Relaxed crystal structures

BiMnO(BO3) (Pnma), relaxed in r2SCAN+U:
{"group": "Pnma", "cell": {"a": 6.903, "b": 6.028, "c": 8.947}, "sites": [["Mn", "4a", 0, 0, 0], ["Bi", "4c", 0.0762, 0.25, 0.3363], ["B", "4c", 0.2997, 0.25, 0.7899], ["O", "4c", 0.8923, 0.25, 0.1362], ["O", "4c", 0.2258, 0.25, 0.9304], ["O", "8d", 0.1569, 0.9455, 0.2128]]}

MnSbO(BO3) (Pnma), relaxed in r2SCAN+U:
{"group": "Pnma", "cell": {"a": 7.095, "b": 5.877, "c": 8.901}, "sites": [["Mn", "4a", 0, 0, 0], ["Sb", "4c", 0.1114, 0.25, 0.3259], ["B", "4c", 0.2846, 0.25, 0.7855], ["O", "4c", 0.9052, 0.25, 0.1538], ["O", "4c", 0.2004, 0.25, 0.9209], ["O", "8d", 0.1661, 0.9506, 0.2099]]}

Mn4(SeO3)3(TeO3) (Pm), relaxed in r2SCAN+U:
{"group": "Pm", "cell": {"a": 6.132, "b": 7.877, "c": 5.234, "beta": 90.38}, "sites": [["Mn", "2c", 0, 0.2532, 0.5], ["Mn", "2c", 0.4881, 0.2535, -0.0077], ["Te", "1a", -0.0039, 0, 0.9807], ["Se", "1a", 0.5182, 0, 0.513], ["Se", "1b", 0.9683, 0.5, 0.0104], ["Se", "1b", 0.4709, 0.5, 0.4751], ["O", "1a", 0.0642, 0, 0.3327], ["O", "1a", 0.5638, 0, 0.1885], ["O", "1b", 0.9159, 0.5, 0.6876], ["O", "1b", 0.4192, 0.5, 0.797], ["O", "2c", 0.177, 0.1776, 0.8584], ["O", "2c", 0.6735, 0.1681, 0.6246], ["O", "2c", 0.8134, 0.3324, 0.1241], ["O", "2c", 0.3156, 0.334, 0.3587]]}
